Relaxed crystal structures

Ti(CN2)2 (Pn-3m), relaxed in r2SCAN:
{"group": "Pn-3m", "origin": 1, "cell": {"a": 7.142}, "sites": [["Ti", "2a", 0, 0, 0], ["C", "4b", 0.25, 0.25, 0.25], ["N", "8e", 0.1521, 0.1521, 0.1521]]}

ZnCN2 (I-4m2), relaxed in r2SCAN:
{"group": "I-4m2", "cell": {"a": 3.354, "c": 9.251}, "sites": [["Zn", "2a", 0, 0, 0], ["C", "2c", 0, 0.5, 0.25], ["N", "4f", 0, 0.5, 0.1178]]}

Cs2Pt(CN)4 (I4/mcm), relaxed in r2SCAN:
{"group": "I4/mcm", "cell": {"a": 12.716, "c": 6.083}, "sites": [["Cs", "8h", 0.1657, 0.6657, 0], ["Pt", "4c", 0, 0, 0], ["C", "16k", 0.1474, -0.0511, 0], ["N", "16k", 0.2344, -0.08, 0]]}

Cs2Ni(CN)4 (I4/mcm), relaxed in r2SCAN:
{"group": "I4/mcm", "cell": {"a": 12.472, "c": 5.963}, "sites": [["Cs", "8h", 0.1647, 0.6647, 0], ["Ni", "4c", 0, 0, 0], ["C", "16k", 0.1391, -0.0494, 0], ["N", "16k", 0.2276, -0.0799, 0]]}

Cs2HgRu(CN)6 (Fm-3m), relaxed in r2SCAN:
{"group": "Fm-3m", "cell": {"a": 11.074}, "sites": [["Cs", "8c", 0.25, 0.25, 0.25], ["Hg", "4b", 0.5, 0.5, 0.5], ["Ru", "4a", 0, 0, 0], ["C", "24e", 0.1813, 0, 0], ["N", "24e", 0.2868, 0, 0]]}
